Relaxed structures from a DFT study of gaseous HfF4(OH2); name: aquatetrafluorohafnium

They can include metastable forms and fragments. An ion may have rearranged or come apart. Learned potentials proposed many of the starting structures.

The neutral form of HfF4(OH2) (4 F, 2 H, 1 Hf and 1 O atoms, singlet), relaxed in ωB97X-D3(BJ):
8
pbc="F F F"
Hf -0.596 0.275 -0.599
F -2.087 0.426 -1.785
F 0.289 -1.263 -1.363
F 0.308 1.938 -0.873
F -1.527 0.119 1.087
O 1.12 -0.209 0.954
H 0.815 -0.327 1.861
H 1.678 -0.958 0.719

The cation of HfF4(OH2) (4 F, 2 H, 1 Hf and 1 O atoms, charge +1, doublet), relaxed in ωB97X-D3(BJ):
8
pbc="F F F"
Hf -0.974 0.898 -0.929
F -1.718 -0.305 -2.156
F 0.28 -0.192 0.286
F 0.057 2.208 -1.783
F -2.282 1.652 0.179
O 1.732 -1.738 1.308
H 1.906 -1.583 2.269
H 0.998 -0.942 0.827

The anion of HfF4(OH2) (4 F, 2 H, 1 Hf and 1 O atoms, charge -1, doublet), relaxed in ωB97X-D3(BJ):
8
pbc="F F F"
Hf -0.684 -0.121 -1.149
F -1.562 1.158 -2.368
F -0.925 -1.678 -2.33
F 0.503 1.268 -0.347
F -0.474 -1.245 0.491
O 1.247 0.241 2.259
H 0.688 -0.478 1.931
H 1.207 0.857 1.514

The neutral form of HfF3(OH2) (3 F, 2 H, 1 Hf and 1 O atoms, doublet), relaxed in ωB97X-D3(BJ):
7
pbc="F F F"
Hf -0.854 -0.122 0.548
F -1.177 -1.032 -1.143
F -2.503 -0.199 1.515
F 0.494 0.503 1.809
O 1.034 0.276 -0.728
H 1.147 -0.044 -1.629
H 1.86 0.617 -0.372

The cation of HfF3(OH2) (3 F, 2 H, 1 Hf and 1 O atoms, charge +1, singlet), relaxed in ωB97X-D3(BJ):
7
pbc="F F F"
Hf -0.512 -0.447 0.583
F -0.889 -1.961 -0.449
F -2.008 0.602 0.976
F 0.553 -0.77 2.084
O 0.733 0.674 -0.814
H 0.902 0.405 -1.732
H 1.222 1.497 -0.647

The anion of HfF3(OH2) (3 F, 2 H, 1 Hf and 1 O atoms, charge -1, singlet), relaxed in ωB97X-D3(BJ):
7
pbc="F F F"
Hf -1.022 0.978 -0.415
F -1.2 -0.965 -0.531
F 0.754 1.43 0.266
F -2.403 2.264 -0.891
O 1.566 -1.499 0.645
H 0.694 -1.673 0.267
H 1.61 -0.534 0.659
